Relaxed structures from a DFT study of SiI4 adsorbed on fluorinated monoclinic HfO2(-111), with 18.3 F per nm²

They can include metastable forms and reference structures, such as a clean host or a free molecule. Learned potentials proposed many of the starting structures, and made any amorphous part.

A slab (F48Hf36I4O48Si), relaxed in r2SCAN+rVV10 with the first 48 atoms held:
137
Lattice="11.8704 0 0 -4.9449 11.0328 0 0 0 32" pbc="T T F"
F 9.338 1.95 5.002
F 3.736 5.632 5
F -1.868 9.308 5
F 0.893 5.012 5.549
F 6.496 1.331 5.55
F 7.156 8.689 5.55
F 2.478 2.905 5.79
F 8.741 6.584 5.793
F 3.136 10.257 5.793
F -0.059 2.375 5.91
F 6.208 6.051 5.912
F 0.603 9.726 5.913
F 7.902 3.656 6.112
F 2.297 7.333 6.113
F -3.308 11.009 6.113
F 10.588 0.273 6.436
F 4.982 3.952 6.436
F -0.624 7.63 6.437
O 4.238 0.622 6.831
Hf 9.644 2.478 6.787
O -1.368 4.301 6.831
Hf 4.039 6.155 6.787
O 4.898 7.978 6.832
Hf -1.566 9.832 6.787
Hf 6.326 0.195 7.047
Hf 0.721 3.875 7.045
Hf 6.986 7.552 7.046
Hf 3.796 2.488 7.232
Hf -1.809 6.166 7.234
Hf 4.457 9.844 7.234
F 8.348 0.873 7.5
F 2.743 4.551 7.499
F -2.862 8.229 7.502
Hf 0.484 0.349 7.714
Hf 6.749 4.027 7.713
Hf 1.143 7.705 7.713
F 1.806 2.053 7.871
O 5.873 2.157 7.941
F 8.072 5.729 7.873
O 0.267 5.835 7.941
F 2.467 9.407 7.875
O 6.533 9.512 7.942
O -0.677 2.062 8.205
O 5.588 5.74 8.205
O -0.017 9.419 8.206
O 8.494 3.226 8.455
O 2.889 6.904 8.455
O -2.716 10.583 8.455
O 3.811 2.912 9.174
O -1.794 6.589 9.172
O 4.473 10.271 9.17
O 6.6 0.205 9.479
O 0.999 3.881 9.485
O 7.261 7.556 9.478
O 0.211 0.251 9.816
O 6.476 3.928 9.816
O 0.871 7.603 9.816
Hf 5.503 1.973 10.092
Hf -0.103 5.65 10.091
Hf 6.165 9.326 10.088
O 4.211 0.42 10.273
Hf -0.291 2.311 10.3
O -1.394 4.097 10.269
Hf 5.972 5.989 10.296
O 4.868 7.775 10.261
Hf 0.367 9.667 10.295
O 9.633 1.685 10.537
Hf 8.53 3.471 10.514
O 4.025 5.361 10.536
Hf 2.926 7.149 10.51
O -1.58 9.039 10.531
Hf -2.682 10.825 10.514
Hf 8.345 0.131 10.711
Hf 2.741 3.804 10.723
Hf -2.867 7.487 10.716
O 1.762 1.847 10.99
O 8.027 5.529 10.986
O 2.418 9.207 10.98
O 7.246 1.904 11.334
O 1.64 5.578 11.344
O -3.967 9.258 11.331
O -1.174 6.544 11.638
O 5.093 10.214 11.635
O 4.431 2.86 11.652
O 6.007 6.25 12.345
O -0.258 2.557 12.354
O 0.39 9.898 12.35
O 2.645 0.04 12.61
O 8.912 3.727 12.61
O 3.305 7.411 12.604
O 3.03 10.972 12.84
F 0.167 0.049 12.939
O 2.365 3.61 12.86
F 6.433 3.741 12.924
O -3.24 7.303 12.857
F 0.831 7.403 12.943
Hf 1.489 1.754 13.09
Hf 7.753 5.441 13.081
Hf 2.147 9.118 13.079
F 5.499 1.198 13.3
F -0.121 4.902 13.314
F 6.154 8.573 13.319
Hf 4.456 3.279 13.591
Hf -1.165 6.962 13.579
Hf 5.102 10.633 13.573
Hf 1.92 5.58 13.723
Hf 7.528 1.896 13.752
Hf -3.69 9.259 13.763
O 9.621 1.471 13.949
O 4.002 5.154 13.907
Hf -1.41 3.301 14.043
Hf 4.851 6.979 14.037
O -1.604 8.831 13.973
Hf -0.75 10.654 14.036
F 3.26 1.815 14.377
F -2.367 5.509 14.382
F 3.9 9.181 14.378
F 0.337 2.119 14.696
F 6.579 5.784 14.679
F 0.996 9.471 14.689
F 8.345 3.361 14.918
F 2.728 7.032 14.911
F -2.896 10.743 14.914
F 5.854 2.816 14.978
F 0.152 6.56 15.021
F 6.434 10.22 15.014
F 7.394 0.701 15.217
F 1.716 4.442 15.225
F 8.02 8.106 15.256
F 4.52 0.148 15.821
F -1.084 3.839 15.822
F 5.191 7.532 15.809
I 3.943 4.292 17.439
I 7.678 5.663 17.964
I 6.872 1.784 18.428
Si 6.032 4.041 18.72
I 5.499 4.454 21.061

A slab (F48Hf36I4O48Si), relaxed in r2SCAN+rVV10 with the first 48 atoms held:
137
Lattice="11.8704 0 0 -4.9449 11.0328 0 0 0 32" pbc="T T F"
F 9.338 1.95 5.002
F 3.736 5.632 5
F -1.868 9.308 5
F 0.893 5.012 5.549
F 6.496 1.331 5.55
F 7.156 8.689 5.55
F 2.478 2.905 5.79
F 8.741 6.584 5.793
F 3.136 10.257 5.793
F -0.059 2.375 5.91
F 6.208 6.051 5.912
F 0.603 9.726 5.913
F 7.902 3.656 6.112
F 2.297 7.333 6.113
F -3.308 11.009 6.113
F 10.588 0.273 6.436
F 4.982 3.952 6.436
F -0.624 7.63 6.437
O 4.238 0.622 6.831
Hf 9.644 2.478 6.787
O -1.368 4.301 6.831
Hf 4.039 6.155 6.787
O 4.898 7.978 6.832
Hf -1.566 9.832 6.787
Hf 6.326 0.195 7.047
Hf 0.721 3.875 7.045
Hf 6.986 7.552 7.046
Hf 3.796 2.488 7.232
Hf -1.809 6.166 7.234
Hf 4.457 9.844 7.234
F 8.348 0.873 7.5
F 2.743 4.551 7.499
F -2.862 8.229 7.502
Hf 0.484 0.349 7.714
Hf 6.749 4.027 7.713
Hf 1.143 7.705 7.713
F 1.806 2.053 7.871
O 5.873 2.157 7.941
F 8.072 5.729 7.873
O 0.267 5.835 7.941
F 2.467 9.407 7.875
O 6.533 9.512 7.942
O -0.677 2.062 8.205
O 5.588 5.74 8.205
O -0.017 9.419 8.206
O 8.494 3.226 8.455
O 2.889 6.904 8.455
O -2.716 10.583 8.455
O 3.81 2.91 9.171
O -1.794 6.592 9.171
O 4.47 10.268 9.175
O 6.603 0.201 9.483
O 0.996 3.878 9.477
O 7.259 7.558 9.478
O 0.211 0.251 9.816
O 6.476 3.926 9.815
O 0.871 7.606 9.815
Hf 5.505 1.971 10.09
Hf -0.103 5.649 10.089
Hf 6.163 9.327 10.091
O 4.212 0.418 10.273
Hf -0.292 2.31 10.296
O -1.395 4.096 10.264
Hf 5.972 5.988 10.294
O 4.87 7.774 10.274
Hf 0.369 9.665 10.3
O 9.631 1.683 10.536
Hf 8.53 3.469 10.513
O 4.024 5.36 10.531
Hf 2.923 7.145 10.512
O -1.579 9.04 10.536
Hf -2.681 10.825 10.515
Hf 8.343 0.129 10.724
Hf 2.737 3.806 10.716
Hf -2.869 7.487 10.715
O 1.76 1.85 10.99
O 8.023 5.531 10.982
O 2.421 9.203 10.993
O 7.246 1.901 11.336
O 1.636 5.577 11.331
O -3.967 9.26 11.33
O 4.434 2.866 11.639
O -1.177 6.54 11.637
O 5.092 10.218 11.647
O -0.26 2.557 12.351
O 5.997 6.217 12.35
O 0.397 9.901 12.357
O 2.652 0.051 12.608
O 8.927 3.741 12.601
O 3.305 7.391 12.604
F 0.169 0.053 12.944
O 2.368 3.619 12.858
F 6.443 3.721 12.946
O -3.242 7.299 12.854
F 0.826 7.4 12.939
O 3.022 10.966 12.866
Hf 1.492 1.757 13.089
Hf 7.756 5.436 13.082
Hf 2.149 9.103 13.092
F 5.492 1.212 13.314
F -0.112 4.897 13.313
F 6.162 8.556 13.305
Hf 4.447 3.282 13.576
Hf -1.166 6.96 13.575
Hf 5.107 10.637 13.583
Hf 7.516 1.888 13.771
Hf 1.912 5.575 13.759
Hf -3.696 9.249 13.776
O 9.606 1.476 13.937
Hf -1.412 3.3 14.024
O 4 5.149 13.974
Hf 4.854 6.972 14.027
O -1.604 8.828 13.97
Hf -0.753 10.652 14.037
F 3.251 1.828 14.383
F -2.362 5.51 14.381
F 3.924 9.164 14.366
F 0.332 2.123 14.692
F 6.606 5.794 14.689
F 0.992 9.467 14.696
F 8.329 3.373 14.908
F 2.698 7.069 14.903
F -2.894 10.741 14.911
F 5.776 2.858 15.017
F 0.16 6.546 15.017
F 6.455 10.184 15.006
F 7.345 0.742 15.257
F 1.744 4.432 15.253
F 8.033 8.087 15.26
F 4.509 0.14 15.822
F -1.081 3.859 15.803
F 5.171 7.483 15.814
I 10.148 1.357 17.701
I 2.786 9.235 17.879
I 6.7 8.839 18.652
Si 4.756 10.281 18.864
I 4.33 10.757 21.215

A slab (F48Hf36I4O48Si), relaxed in r2SCAN+rVV10 with the first 48 atoms held:
137
Lattice="11.8704 0 0 -4.9449 11.0328 0 0 0 32" pbc="T T F"
F 9.338 1.95 5.002
F 3.736 5.632 5
F -1.868 9.308 5
F 0.893 5.012 5.549
F 6.496 1.331 5.55
F 7.156 8.689 5.55
F 2.478 2.905 5.79
F 8.741 6.584 5.793
F 3.136 10.257 5.793
F -0.059 2.375 5.91
F 6.208 6.051 5.912
F 0.603 9.726 5.913
F 7.902 3.656 6.112
F 2.297 7.333 6.113
F -3.308 11.009 6.113
F 10.588 0.273 6.436
F 4.982 3.952 6.436
F -0.624 7.63 6.437
O 4.238 0.622 6.831
Hf 9.644 2.478 6.787
O -1.368 4.301 6.831
Hf 4.039 6.155 6.787
O 4.898 7.978 6.832
Hf -1.566 9.832 6.787
Hf 6.326 0.195 7.047
Hf 0.721 3.875 7.045
Hf 6.986 7.552 7.046
Hf 3.796 2.488 7.232
Hf -1.809 6.166 7.234
Hf 4.457 9.844 7.234
F 8.348 0.873 7.5
F 2.743 4.551 7.499
F -2.862 8.229 7.502
Hf 0.484 0.349 7.714
Hf 6.749 4.027 7.713
Hf 1.143 7.705 7.713
F 1.806 2.053 7.871
O 5.873 2.157 7.941
F 8.072 5.729 7.873
O 0.267 5.835 7.941
F 2.467 9.407 7.875
O 6.533 9.512 7.942
O -0.677 2.062 8.205
O 5.588 5.74 8.205
O -0.017 9.419 8.206
O 8.494 3.226 8.455
O 2.889 6.904 8.455
O -2.716 10.583 8.455
O 3.803 2.882 9.2
O -1.797 6.55 9.18
O 4.459 10.269 9.175
O 6.583 0.236 9.514
O 1.022 3.873 9.537
O 7.262 7.552 9.473
O 0.2 0.234 9.809
O 6.475 3.927 9.822
O 0.871 7.587 9.812
Hf -0.085 5.636 10.089
Hf 6.129 9.341 10.116
Hf 5.475 1.988 10.158
O 4.872 7.768 10.236
O 4.196 0.41 10.325
Hf -0.285 2.292 10.303
O -1.374 4.087 10.3
Hf 5.968 5.986 10.269
Hf 0.356 9.665 10.288
O 4.017 5.37 10.413
O 9.615 1.688 10.486
Hf 8.532 3.465 10.51
Hf 2.939 7.158 10.507
O -1.614 9.01 10.475
Hf -2.692 10.795 10.488
Hf 8.353 0.137 10.733
Hf -2.873 7.46 10.7
Hf 2.789 3.798 10.782
O 2.383 9.229 10.938
O 1.76 1.779 11.005
O 8.02 5.53 11.005
O 7.246 1.937 11.387
O 1.655 5.598 11.386
O -4.013 9.221 11.358
O -1.127 6.564 11.646
O 5.09 10.226 11.676
O 4.412 2.872 11.751
O 0.303 9.759 12.335
O -0.34 2.346 12.361
O 6.028 6.271 12.351
O 8.95 3.762 12.576
O 3.442 7.636 12.561
O -2.38 10.886 12.597
O 2.17 3.489 12.825
O -3.18 7.287 12.86
O 2.97 10.96 12.85
F 6.36 3.808 13.035
O 3.773 5.266 13.038
F 0.908 7.334 13.031
Hf 2.124 9.132 13.042
Hf 1.434 1.612 13.091
Hf 7.775 5.409 13.105
F 5.515 1.029 13.242
F -0.154 4.771 13.218
F -4.86 10.95 13.227
Hf 1.848 5.417 13.627
Hf -1.113 6.934 13.577
F 6.067 8.622 13.576
Hf -3.601 9.226 13.628
Hf 4.951 10.598 13.712
Hf 7.39 1.888 13.773
Hf 4.293 3.467 13.756
Hf 4.827 6.81 13.928
O 9.474 1.494 13.959
Hf 10.409 3.23 13.998
O -1.572 8.771 14.07
Hf -0.762 10.64 14.054
F 3.292 1.711 14.234
F -2.317 5.511 14.385
F 3.722 9.161 14.521
F 0.391 2.253 14.699
F 6.885 6.305 14.666
F 0.97 9.473 14.677
F 8.144 3.506 14.817
F 2.862 6.747 14.862
F -2.93 10.79 14.86
F 5.703 2.62 14.976
F 4.976 5.014 15.024
F 0.255 6.258 14.987
F 2.596 4.146 15.058
F 7.357 0.701 15.262
F 7.932 8.477 15.338
F 5.848 10.558 15.406
F -1.225 3.741 15.813
F 4.46 0.069 15.87
I 5.397 7.647 17.022
I 1.888 9.383 17.832
I 2.24 5.42 18.207
Si 3.349 7.561 18.446
I 4.213 7.824 20.706
